Relaxed point defects in Pt2Ge3Ga (Pn-3m)

Each is one defect in a periodic cell, named by the atoms that it adds and removes. Nearby atoms may have rearranged, and its site needn't be the most stable one. Unless it was free, the lattice is the bulk crystal's, which may come from another functional.

One interstitial H atom (Ga8Ge24HPt16), relaxed in r2SCAN with the lattice free:
49
Lattice="6.0123 6.012 -5.9901 -5.9924 5.9819 -6.0018 -5.9814 5.9928 6.0019" pbc="T T T"
Ge -0.028 12.009 -9.021
Pt -1.511 7.504 -7.503
Pt -1.488 13.504 -7.508
Ge -2.991 9 -6.008
Ge 0 9.031 -6.04
Ga -5.975 12.006 -5.951
Ge -2.984 11.995 -6.021
Ga 0.008 12.007 -6.004
Ge -3 14.981 -6.024
Pt 1.61 7.617 -4.632
Pt -4.509 7.505 -4.52
Pt -1.501 10.503 -4.514
Pt -4.484 13.497 -4.508
H 0.477 6.484 -4.085
Ge -3.06 6.004 -3.028
Ge 3.005 6.033 -3.018
Ge -5.99 9.001 -3.009
Ga -2.991 9.002 -3.017
Ge 0.027 9.012 -3.018
Ge -5.985 11.995 -3.014
Ge -2.986 11.997 -3.004
Ge 0.021 11.971 -3.02
Ge -5.983 14.995 -3.004
Ga -3.006 14.974 -2.995
Ge -0.26 5.747 -2.762
Pt -4.516 4.516 -1.534
Pt 1.506 4.503 -1.504
Pt -1.503 7.513 -1.504
Pt -4.484 10.488 -1.502
Pt 1.516 10.511 -1.506
Ge -2.945 3.062 -0.076
Ga -6.03 11.951 -0.082
Ge 0.004 2.997 -0.018
Ge -3.01 6.01 -0.018
Ge -6.004 8.975 -0.017
Ge -2.988 9.008 -0.006
Ge 0.007 9.015 -0.019
Ge -9.006 11.977 -0.017
Ge -2.957 11.999 -0.038
Ga 0.019 12.007 -0.002
Pt -1.492 4.514 1.479
Pt -4.483 7.49 1.481
Pt -7.546 10.435 1.477
Pt -1.485 10.498 1.488
Ga -2.992 3.014 2.978
Ge -2.988 6.009 2.993
Ge -5.984 8.94 2.974
Ga -2.986 9.008 2.985
Pt -7.473 7.483 4.468
